Relaxed structures: Fd-3m YNi2(100) on Pbcn Mo2C(111)

4 cells of YNi2(100) on 2 of Mo2C(111), with [001] along [10-1]; the film is strained by +1.1% and −3.7% in the plane and +1.5% along its normal. The learned potential PET-MAD placed the film on the substrate, for up to three pairs of terminations. DFT then relaxed up to 6 Å on each side of the interface, with the rest of the substrate held and the rest of the film rigid, and the same atoms of each slab alone.

The interface (32 C, 64 Mo, 56 Ni and 28 Y atoms), relaxed in r2SCAN+rVV10:
180
Lattice="7.0287 0 0 0.6869 13.9699 0 0 0 38.4" pbc="T T F"
Mo 4.126 2.591 7.116
Mo 0.956 9.576 7.116
Mo 6.884 2.232 7.636
Mo 3.713 9.217 7.636
C 0.075 0.135 7.723
C 5.553 3.864 7.738
C 3.933 7.12 7.723
C 2.382 10.849 7.738
Mo 2.105 0.344 7.859
Mo 5.963 7.329 7.859
Mo 5.081 0.103 8.25
Mo 1.91 7.088 8.25
Mo 4.033 5.161 8.441
Mo 0.862 12.146 8.441
C 1.956 5.043 8.509
C 5.814 12.028 8.509
C 3.573 1.562 8.691
C 7.431 8.547 8.691
Mo 6.942 4.963 8.839
Mo 3.771 11.948 8.839
Mo 2.062 3.029 9.05
Mo 5.92 10.014 9.05
Mo 5.081 2.704 9.654
Mo 1.91 9.69 9.654
Mo 0.227 0.842 9.889
Mo 4.085 7.827 9.889
Mo 3.088 0.539 10.436
Mo 6.946 7.524 10.436
Mo 2.13 5.603 10.671
Mo 5.988 12.588 10.671
C 1.654 2.018 10.876
C 7.081 5.456 10.872
C 5.512 9.003 10.876
C 3.91 12.44 10.872
Mo 4.995 5.32 11.07
Mo 1.825 12.305 11.07
Mo 0.213 3.439 11.447
Mo 4.071 10.425 11.447
C 3.578 6.792 11.65
C 7.436 13.777 11.65
C 5.162 3.301 11.668
C 1.991 10.286 11.668
Mo 3.083 3.185 11.878
Mo 6.941 10.17 11.878
Mo 5.297 1.244 12.145
Mo 2.127 8.229 12.145
Mo 1.189 0.937 12.639
Mo 5.046 7.922 12.639
Mo 7.214 6.069 12.899
Mo 4.043 13.053 12.899
Mo 3.125 5.765 13.414
Mo 6.966 12.756 13.421
Mo 5.315 3.832 13.674
Mo 2.122 10.832 13.68
C 4.822 0.219 13.89
C 3.228 3.695 13.904
C 1.664 7.202 13.877
C 7.058 10.683 13.893
Mo 1.148 3.552 14.118
Mo 4.983 10.534 14.117
Mo 3.383 1.678 14.431
Mo 7.248 8.672 14.444
C 1.302 1.528 14.69
C 6.746 5.011 14.664
C 5.173 8.512 14.693
C 3.549 12.002 14.684
Mo 6.243 1.412 14.926
Mo 3.092 8.393 14.922
Mo 5.284 6.441 15.152
Mo 2.078 13.425 15.163
Mo 1.185 6.169 15.619
Mo 5.031 13.134 15.627
Mo 3.4 4.31 15.925
Mo 7.221 11.278 15.918
Mo 6.351 3.966 16.451
Mo 3.07 10.955 16.468
Mo 1.48 2.056 16.709
Mo 5.311 9.047 16.712
C 4.871 5.378 16.978
C 3.248 8.913 17.014
C 1.609 12.367 17.004
Mo 4.348 1.788 17.12
C 6.445 1.988 17.106
Mo 1.157 8.825 17.121
Mo 3.372 6.868 17.374
Mo 7.199 13.916 17.362
Mo 6.306 6.689 17.718
C 1.325 6.838 17.7
Mo 3.084 13.669 17.736
C 5.146 13.795 17.734
C 2.918 3.196 17.765
C 6.712 10.199 17.789
Mo 1.532 4.745 17.887
Mo 5.188 11.68 17.877
Mo 4.498 4.233 18.639
Mo 0.94 11.501 18.784
Ni 6.352 2.213 19.064
Ni 6.595 9.056 19.341
Ni 6.854 4.589 19.423
Y 3.145 9.322 19.484
Ni 0.878 0.105 19.625
Ni 1.214 7.119 19.564
Ni 3.225 12.242 19.735
Ni 3.002 5.652 19.846
Y 2.092 2.603 19.996
Ni 5.266 10.917 20.02
Y 5.749 13.733 20.119
Y 5.532 6.651 20.543
Ni 2.651 0.265 21.427
Ni 4.564 2.131 21.356
Ni 1.141 5.509 21.417
Ni 1.48 12.506 21.401
Ni 6.388 3.781 21.48
Ni 3.048 7.327 21.523
Ni 6.92 10.871 21.481
Ni 4.989 9.074 21.568
Y 0.704 8.444 21.987
Y 0.099 1.206 22.137
Y 3.726 4.572 22.179
Y 4.059 11.612 22.224
Ni 4.471 0.328 23.149
Ni 2.776 2.044 23.133
Ni 1.101 3.787 23.188
Ni 6.454 5.549 23.197
Ni 6.822 12.581 23.184
Ni 4.817 7.289 23.252
Ni 3.179 9.068 23.252
Ni 1.499 10.853 23.277
Y 2.078 6.448 24.038
Y 5.47 2.923 24.099
Y 5.871 9.898 24.084
Y 2.466 13.45 24.094
Ni 6.228 0.315 24.986
Ni 1.042 2.062 24.984
Ni 2.885 3.808 24.986
Ni 4.728 5.554 24.984
Ni 6.572 7.3 24.986
Ni 1.386 9.047 24.984
Ni 3.229 10.793 24.986
Ni 5.072 12.539 24.984
Y 3.634 1.19 25.865
Y 0.292 4.683 25.865
Y 3.978 8.175 25.865
Y 0.635 11.668 25.865
Ni 0.958 0.315 26.781
Ni 6.313 2.067 26.781
Ni 4.644 3.808 26.781
Ni 2.97 5.559 26.781
Ni 1.302 7.3 26.781
Ni 6.656 9.052 26.781
Ni 4.988 10.793 26.781
Ni 3.313 12.544 26.781
Y 1.963 2.935 27.673
Y 5.649 6.428 27.673
Y 2.307 9.92 27.673
Y 5.993 13.412 27.673
Ni 2.697 0.303 28.619
Ni 4.57 2.076 28.616
Ni 6.383 3.795 28.619
Ni 1.227 5.569 28.616
Ni 3.041 7.288 28.619
Ni 4.913 9.061 28.616
Ni 6.727 10.78 28.619
Ni 1.571 12.554 28.616
Y 0.121 1.187 29.384
Y 3.807 4.679 29.384
Y 0.464 8.172 29.384
Y 4.151 11.664 29.384
Ni 4.485 0.302 30.286
Ni 2.788 2.081 30.292
Ni 1.143 3.794 30.286
Ni 6.474 5.574 30.292
Ni 4.829 7.287 30.286
Ni 3.132 9.066 30.292
Ni 1.486 10.779 30.286
Ni 6.818 12.559 30.292
Y 5.477 2.928 31.355
Y 2.134 6.421 31.355
Y 5.82 9.913 31.355
Y 2.478 13.406 31.355

The strained slab of Fd-3m YNi2(100) alone (56 Ni and 28 Y atoms), relaxed in r2SCAN+rVV10:
84
Lattice="7.0287 0 0 0.6869 13.9699 0 0 0 25.6" pbc="T T F"
Ni 0.952 0.29 7.041
Ni 6.299 2.042 7.041
Ni 4.638 3.782 7.041
Ni 2.956 5.534 7.041
Ni 1.296 7.275 7.041
Ni 6.642 9.027 7.041
Ni 4.982 10.767 7.041
Ni 3.3 12.519 7.041
Y 1.954 2.912 7.302
Y 5.64 6.405 7.302
Y 2.297 9.897 7.302
Y 5.984 13.39 7.302
Ni 2.736 0.323 8.635
Ni 4.514 2.008 8.635
Ni 6.423 3.816 8.635
Ni 1.172 5.501 8.635
Ni 3.08 7.308 8.635
Ni 4.858 8.993 8.635
Ni 6.766 10.801 8.635
Ni 1.515 12.486 8.635
Y 0.111 1.166 9.415
Y 3.797 4.658 9.415
Y 0.455 8.151 9.415
Y 4.141 11.643 9.415
Ni 4.461 0.296 10.38
Ni 2.79 2.036 10.379
Ni 1.118 3.789 10.38
Ni 6.476 5.528 10.379
Ni 4.804 7.281 10.38
Ni 3.133 9.021 10.379
Ni 1.462 10.774 10.38
Ni 6.819 12.513 10.379
Y 5.469 2.912 11.301
Y 2.126 6.404 11.301
Y 5.812 9.897 11.301
Y 2.469 13.389 11.301
Ni 6.218 0.292 12.179
Ni 1.032 2.039 12.177
Ni 2.875 3.785 12.179
Ni 4.718 5.531 12.177
Ni 6.562 7.277 12.179
Ni 1.376 9.024 12.177
Ni 3.219 10.77 12.179
Ni 5.062 12.516 12.177
Y 3.624 1.167 13.058
Y 0.282 4.66 13.058
Y 3.968 8.152 13.058
Y 0.625 11.645 13.058
Ni 0.948 0.292 13.974
Ni 6.303 2.044 13.974
Ni 4.634 3.785 13.974
Ni 2.96 5.536 13.974
Ni 1.292 7.277 13.974
Ni 6.646 9.029 13.974
Ni 4.978 10.77 13.974
Ni 3.303 12.521 13.974
Y 1.953 2.912 14.866
Y 5.639 6.404 14.866
Y 2.297 9.897 14.866
Y 5.983 13.389 14.866
Ni 2.687 0.28 15.812
Ni 4.56 2.053 15.809
Ni 6.373 3.772 15.812
Ni 1.217 5.546 15.809
Ni 3.031 7.265 15.812
Ni 4.903 9.038 15.809
Ni 6.717 10.757 15.812
Ni 1.561 12.531 15.809
Y 0.111 1.164 16.577
Y 3.797 4.656 16.577
Y 0.454 8.149 16.577
Y 4.141 11.641 16.577
Ni 4.475 0.279 17.479
Ni 2.778 2.058 17.485
Ni 1.133 3.771 17.479
Ni 6.464 5.55 17.485
Ni 4.819 7.263 17.479
Ni 3.122 9.043 17.485
Ni 1.476 10.756 17.479
Ni 6.808 12.535 17.485
Y 5.467 2.905 18.548
Y 2.124 6.397 18.548
Y 5.81 9.89 18.548
Y 2.468 13.383 18.548

The interface (32 C, 64 Mo, 56 Ni and 28 Y atoms), relaxed in r2SCAN+rVV10:
180
Lattice="7.0287 0 0 0.6869 13.9699 0 0 0 38.4" pbc="T T F"
C 0.022 0.194 7.243
Mo 6.858 2.314 7.233
C 3.88 7.178 7.243
Mo 3.688 9.299 7.233
Mo 2.11 0.304 7.408
C 5.54 3.854 7.375
Mo 5.968 7.289 7.408
C 2.369 10.839 7.375
Mo 5.05 0.101 7.843
Mo 1.879 7.086 7.843
C 3.545 1.608 7.987
Mo 4.08 5.192 8.01
C 7.402 8.593 7.987
Mo 0.909 12.177 8.01
C 1.997 5.015 8.054
C 5.855 12 8.054
Mo 6.957 5.028 8.384
Mo 3.786 12.013 8.384
Mo 2.075 2.986 8.576
Mo 5.933 9.971 8.576
Mo 4.972 2.689 9.086
Mo 1.802 9.674 9.086
Mo 0.218 0.824 9.407
Mo 4.076 7.809 9.407
Mo 3.099 0.556 9.924
Mo 6.957 7.541 9.924
Mo 2.129 5.606 10.199
Mo 5.987 12.591 10.199
C 1.654 2.014 10.379
C 7.08 5.465 10.397
C 5.512 8.999 10.379
C 3.909 12.45 10.397
Mo 4.988 5.305 10.585
Mo 1.818 12.29 10.585
Mo 0.214 3.433 10.966
Mo 4.072 10.418 10.966
C 5.165 3.28 11.136
C 1.994 10.264 11.136
C 3.583 6.79 11.166
C 7.441 13.775 11.166
Mo 3.092 3.183 11.381
Mo 6.95 10.167 11.381
Mo 5.301 1.25 11.657
Mo 2.13 8.235 11.657
Mo 1.189 0.937 12.145
Mo 5.046 7.922 12.145
Mo 7.214 6.069 12.405
Mo 4.043 13.053 12.405
Mo 3.113 5.766 12.926
Mo 6.971 12.744 12.953
Mo 5.281 3.824 13.143
Mo 2.135 10.826 13.184
C 4.82 0.201 13.423
C 3.204 3.674 13.377
C 1.656 7.185 13.417
C 7.086 10.684 13.421
Mo 1.115 3.528 13.593
Mo 5 10.548 13.617
Mo 7.263 8.668 13.931
Mo 3.395 1.661 13.972
C 6.749 5.034 14.116
C 1.297 1.504 14.19
C 5.169 8.54 14.169
C 3.567 11.994 14.222
Mo 3.081 8.353 14.442
Mo 6.226 1.38 14.467
Mo 5.282 6.464 14.595
Mo 2.097 13.418 14.705
Mo 1.173 6.138 15.177
Mo 5.06 13.108 15.209
Mo 3.295 4.283 15.371
Mo 7.206 11.265 15.47
Mo 6.246 4.005 15.825
Mo 3.11 10.946 16.034
Mo 1.479 2.046 16.189
Mo 5.435 9.028 16.21
C 4.799 5.467 16.32
C 3.272 8.915 16.443
C 6.409 1.969 16.521
C 1.611 12.398 16.496
Mo 4.285 1.73 16.641
Mo 1.202 8.792 16.814
Mo 3.313 6.866 16.931
Mo 7.21 13.922 17.007
C 2.864 3.175 17.226
Mo 6.274 6.655 17.264
C 1.288 6.761 17.346
C 6.731 10.176 17.421
Mo 3.1 13.595 17.385
C 5.174 13.764 17.408
Mo 5.181 11.613 17.514
Mo 1.443 4.67 17.619
Mo 4.311 4.367 17.951
Mo 6.587 3.104 18.249
Mo 1.122 11.4 18.194
Mo 4.019 9.067 18.364
Ni 6.603 8.861 18.926
Ni 1.369 6.926 19.265
Ni 1.65 13.758 19.449
Ni 3.279 11.969 19.457
Y 2.294 2.271 19.598
Ni 2.969 5.239 19.713
Ni 5.231 10.6 19.761
Ni 6.447 1.579 19.911
Y 5.83 13.319 19.881
Ni 4.795 3.369 20.025
Y 5.643 6.141 20.105
Y 2.096 9.471 20.353
Ni 4.87 8.669 21.199
Ni 1.507 12.104 21.24
Ni 1.153 5.18 21.266
Ni 3.02 6.979 21.313
Ni 3.409 13.865 21.279
Ni 6.792 10.435 21.396
Ni 4.567 1.588 21.498
Ni 6.577 3.411 21.463
Y 7.394 7.723 22.1
Y 4.177 11.333 22.078
Y 0.269 0.767 22.156
Y 3.723 4.281 22.175
Ni 2.808 1.64 23.126
Ni 6.495 5.174 23.109
Ni 4.826 6.926 23.058
Ni 3.172 8.687 23.076
Ni 1.509 10.403 23.113
Ni 6.874 12.166 23.096
Ni 5.167 13.843 23.122
Ni 1.176 3.457 23.161
Y 5.517 2.537 23.996
Y 2.135 6.092 23.978
Y 5.837 9.543 23.979
Y 2.524 12.986 24.028
Ni 1.071 1.673 24.896
Ni 2.914 3.419 24.898
Ni 4.757 5.166 24.896
Ni 6.6 6.912 24.898
Ni 1.414 8.658 24.896
Ni 3.257 10.404 24.898
Ni 5.1 12.151 24.896
Ni 6.944 13.897 24.898
Y 3.663 0.802 25.777
Y 0.32 4.294 25.777
Y 4.006 7.787 25.777
Y 0.664 11.279 25.777
Ni 6.341 1.678 26.693
Ni 4.673 3.419 26.693
Ni 2.998 5.171 26.693
Ni 1.33 6.912 26.693
Ni 6.684 8.663 26.693
Ni 5.016 10.404 26.693
Ni 3.342 12.156 26.693
Ni 1.674 13.897 26.693
Y 1.992 2.546 27.585
Y 5.678 6.039 27.585
Y 2.335 9.531 27.585
Y 6.021 13.024 27.585
Ni 4.598 1.688 28.528
Ni 6.412 3.407 28.531
Ni 1.256 5.18 28.528
Ni 3.069 6.899 28.531
Ni 4.942 8.673 28.528
Ni 6.755 10.392 28.531
Ni 1.599 12.165 28.528
Ni 3.413 13.884 28.531
Y 0.149 0.798 29.296
Y 3.836 4.291 29.296
Y 0.493 7.783 29.296
Y 4.179 11.276 29.296
Ni 2.817 1.692 30.204
Ni 1.171 3.405 30.198
Ni 6.503 5.185 30.204
Ni 4.857 6.898 30.198
Ni 3.16 8.677 30.204
Ni 1.515 10.39 30.198
Ni 6.846 12.17 30.204
Ni 5.201 13.883 30.198
Y 5.505 2.539 31.267
Y 2.163 6.032 31.267
Y 5.849 9.524 31.267
Y 2.506 13.017 31.267

The interface (32 C, 64 Mo, 56 Ni and 28 Y atoms), relaxed in r2SCAN+rVV10:
180
Lattice="7.0287 0 0 0.6869 13.9699 0 0 0 38.4" pbc="T T F"
Mo 4.126 2.591 7.154
Mo 0.956 9.576 7.154
Mo 6.884 2.232 7.673
Mo 3.713 9.217 7.673
C 0.075 0.135 7.761
C 5.553 3.864 7.775
C 3.933 7.12 7.761
C 2.382 10.849 7.775
Mo 2.105 0.344 7.896
Mo 5.963 7.329 7.896
Mo 5.081 0.103 8.287
Mo 1.91 7.088 8.287
C 1.956 5.043 8.547
Mo 4.033 5.161 8.478
C 5.814 12.028 8.547
Mo 0.862 12.146 8.478
C 3.573 1.562 8.729
C 7.431 8.547 8.729
Mo 6.942 4.963 8.877
Mo 3.771 11.948 8.877
Mo 2.062 3.029 9.087
Mo 5.92 10.014 9.087
Mo 5.081 2.704 9.691
Mo 1.91 9.69 9.691
Mo 0.227 0.842 9.927
Mo 4.085 7.827 9.927
Mo 3.088 0.539 10.473
Mo 6.946 7.524 10.473
Mo 2.13 5.603 10.709
Mo 5.988 12.588 10.709
C 1.654 2.018 10.913
C 7.081 5.456 10.909
C 5.512 9.003 10.913
C 3.91 12.44 10.909
Mo 4.995 5.32 11.107
Mo 1.825 12.305 11.107
Mo 0.213 3.439 11.485
Mo 4.071 10.425 11.485
C 5.162 3.301 11.705
C 3.578 6.792 11.687
C 1.991 10.286 11.705
C 7.436 13.777 11.687
Mo 3.083 3.185 11.915
Mo 6.941 10.17 11.915
Mo 5.297 1.244 12.182
Mo 2.127 8.229 12.182
Mo 1.189 0.937 12.676
Mo 5.046 7.922 12.676
Mo 7.214 6.069 12.937
Mo 4.043 13.053 12.937
Mo 3.115 5.762 13.448
Mo 6.974 12.759 13.455
Mo 5.304 3.847 13.714
Mo 2.123 10.848 13.695
C 3.215 3.695 13.932
C 1.644 7.177 13.933
C 7.068 10.685 13.93
C 4.832 0.219 13.953
Mo 4.994 10.546 14.137
Mo 1.139 3.553 14.175
Mo 3.389 1.68 14.484
Mo 7.247 8.669 14.477
C 6.738 5.026 14.727
C 5.174 8.515 14.704
C 3.581 12.028 14.709
C 1.314 1.544 14.753
Mo 3.075 8.395 14.909
Mo 6.252 1.42 14.99
Mo 5.259 6.453 15.187
Mo 2.095 13.446 15.163
Mo 1.195 6.136 15.7
Mo 5.048 13.157 15.719
Mo 3.355 4.295 15.972
Mo 7.182 11.29 15.953
Mo 3.108 11.003 16.421
Mo 6.301 4.006 16.513
Mo 5.295 9.067 16.701
Mo 1.496 2.041 16.812
C 3.194 8.934 16.872
C 4.819 5.445 16.962
C 1.635 12.41 16.958
Mo 4.367 1.838 17.143
C 6.452 1.971 17.059
Mo 1.091 8.764 17.136
Mo 3.307 6.923 17.399
Mo 7.188 13.898 17.41
C 2.9 3.232 17.826
C 1.258 6.786 17.816
C 6.682 10.153 17.796
Mo 3.106 13.602 17.854
C 5.146 13.85 17.907
Mo 6.229 6.612 17.995
Mo 1.417 4.67 18.114
Mo 5.417 11.77 18.231
Mo 1.046 11.366 18.618
Mo 4.19 4.597 18.679
Y 3.332 9.669 19.062
Y 6.46 2.759 19.436
Ni 5.034 0.067 19.732
Y 3.132 1.955 20.038
Ni 4.491 6.983 19.99
Y 6.305 9.237 20.149
Y 1.745 6.91 20.242
Ni 6.322 5.434 20.343
Y 1.427 13.784 20.544
Ni 1.374 4.223 20.647
Ni 6.593 11.988 20.672
Ni 1.495 10.644 21.01
Ni 3.299 8.871 21.328
Y 3.996 11.77 21.43
Ni 6.002 1.567 21.645
Y 3.875 4.678 21.825
Ni 6.288 3.841 22.467
Ni 2.547 0.169 22.718
Ni 1.244 5.46 22.692
Ni 6.597 10.749 22.716
Ni 4.158 2.095 22.817
Y 6.026 6.855 22.788
Ni 3.047 7.102 22.8
Ni 4.88 9.178 22.827
Ni 1.503 12.333 22.78
Y 1.439 2.571 23.059
Y 6.033 13.526 23.152
Y 2.027 9.662 23.467
Ni 6.136 1.985 24.395
Ni 3.224 12.438 24.447
Ni 0.804 0.187 24.468
Ni 4.487 3.76 24.482
Ni 2.826 5.408 24.499
Ni 1.209 7.184 24.508
Ni 6.55 9.013 24.541
Ni 4.869 10.789 24.476
Y 7.099 4.649 25.16
Y 3.457 1.138 25.286
Y 3.971 7.966 25.266
Y 7.484 11.639 25.328
Ni 6.092 0.237 26.224
Ni 0.906 1.983 26.225
Ni 2.749 3.729 26.224
Ni 4.593 5.475 26.225
Ni 6.435 7.222 26.224
Ni 1.25 8.968 26.225
Ni 3.093 10.714 26.224
Ni 4.936 12.46 26.225
Y 5.342 2.856 27.103
Y 1.999 6.349 27.103
Y 5.685 9.841 27.103
Y 2.342 13.334 27.103
Ni 4.346 0.228 28.014
Ni 2.654 1.995 28.014
Ni 1.003 3.72 28.014
Ni 6.34 5.487 28.014
Ni 4.689 7.213 28.014
Ni 2.998 8.98 28.014
Ni 1.347 10.706 28.014
Ni 6.684 12.472 28.014
Y 7.013 1.11 28.957
Y 3.67 4.602 28.957
Y 7.356 8.095 28.957
Y 4.014 11.587 28.957
Ni 2.602 0.262 29.736
Ni 4.395 1.96 29.736
Ni 6.288 3.755 29.736
Ni 1.053 5.452 29.736
Ni 2.945 7.247 29.736
Ni 4.739 8.945 29.736
Ni 6.631 10.74 29.736
Ni 1.396 12.437 29.736
Y 1.825 2.854 31.033
Y 5.511 6.347 31.033
Y 2.169 9.839 31.033
Y 5.855 13.332 31.033
Ni 0.813 0.245 31.351
Ni 6.182 1.98 31.351
Ni 4.5 3.738 31.351
Ni 2.839 5.473 31.351
Ni 1.157 7.23 31.351
Ni 6.525 8.965 31.351
Ni 4.843 10.723 31.351
Ni 3.183 12.458 31.351

The strained slab of Fd-3m YNi2(100) alone (56 Ni and 28 Y atoms), relaxed in r2SCAN+rVV10:
84
Lattice="7.0287 0 0 0.6869 13.9699 0 0 0 25.6" pbc="T T F"
Y 2.411 9.989 6.447
Y 0.885 13.361 7.604
Y 6.083 2.8 7.789
Y 1.557 6.688 8.05
Y 5.927 9.291 8.048
Y 2.593 1.69 8.092
Ni 1.177 10.763 8.54
Ni 4.803 0.382 8.562
Ni 4.54 7.111 8.609
Ni 3.073 8.973 8.589
Ni 6.198 12.054 8.624
Ni 6.281 5.47 8.673
Ni 1.164 3.908 8.77
Y 3.679 11.767 9.27
Y 3.791 4.675 9.588
Ni 7.067 1.161 9.802
Ni 4.511 2.074 10.27
Ni 1.275 12.537 10.348
Ni 2.355 0.24 10.352
Ni 6.308 3.707 10.414
Ni 2.896 7.2 10.433
Ni 4.609 9.115 10.441
Ni 1.157 5.499 10.504
Ni 6.395 10.694 10.472
Y 5.853 6.776 10.946
Y 1.766 9.593 10.951
Y 5.862 13.455 11.065
Y 1.736 2.773 11.202
Ni 0.729 0.249 12.178
Ni 6.126 2.006 12.192
Ni 4.462 3.75 12.179
Ni 2.85 5.504 12.218
Ni 4.716 10.783 12.177
Ni 3.097 12.476 12.158
Ni 1.172 7.231 12.272
Ni 6.403 9.058 12.292
Y 7.066 4.657 13.034
Y 3.781 8.126 13.028
Y 7.495 11.622 13.032
Y 3.468 1.11 13.056
Ni 6.03 0.267 13.963
Ni 0.844 2.013 13.964
Ni 2.687 3.759 13.963
Ni 4.53 5.505 13.964
Ni 6.373 7.252 13.963
Ni 1.188 8.998 13.964
Ni 3.03 10.744 13.963
Ni 4.874 12.49 13.964
Y 5.279 2.886 14.842
Y 1.937 6.379 14.842
Y 5.623 9.871 14.842
Y 2.28 13.364 14.842
Ni 4.283 0.258 15.753
Ni 2.592 2.025 15.753
Ni 0.941 3.75 15.753
Ni 6.278 5.517 15.753
Ni 4.627 7.243 15.753
Ni 2.935 9.01 15.753
Ni 1.284 10.735 15.753
Ni 6.621 12.502 15.753
Y 6.951 1.139 16.697
Y 3.608 4.632 16.697
Y 7.294 8.124 16.697
Y 3.951 11.617 16.697
Ni 2.539 0.292 17.476
Ni 4.333 1.99 17.476
Ni 6.225 3.784 17.476
Ni 0.99 5.482 17.476
Ni 2.883 7.277 17.476
Ni 4.676 8.975 17.476
Ni 6.569 10.769 17.476
Ni 1.334 12.467 17.476
Y 1.763 2.884 18.772
Y 5.449 6.377 18.772
Y 2.106 9.869 18.772
Y 5.793 13.362 18.772
Ni 0.751 0.275 19.09
Ni 6.119 2.01 19.09
Ni 4.437 3.767 19.09
Ni 2.777 5.503 19.09
Ni 1.095 7.26 19.09
Ni 6.463 8.995 19.09
Ni 4.781 10.752 19.09
Ni 3.12 12.488 19.09
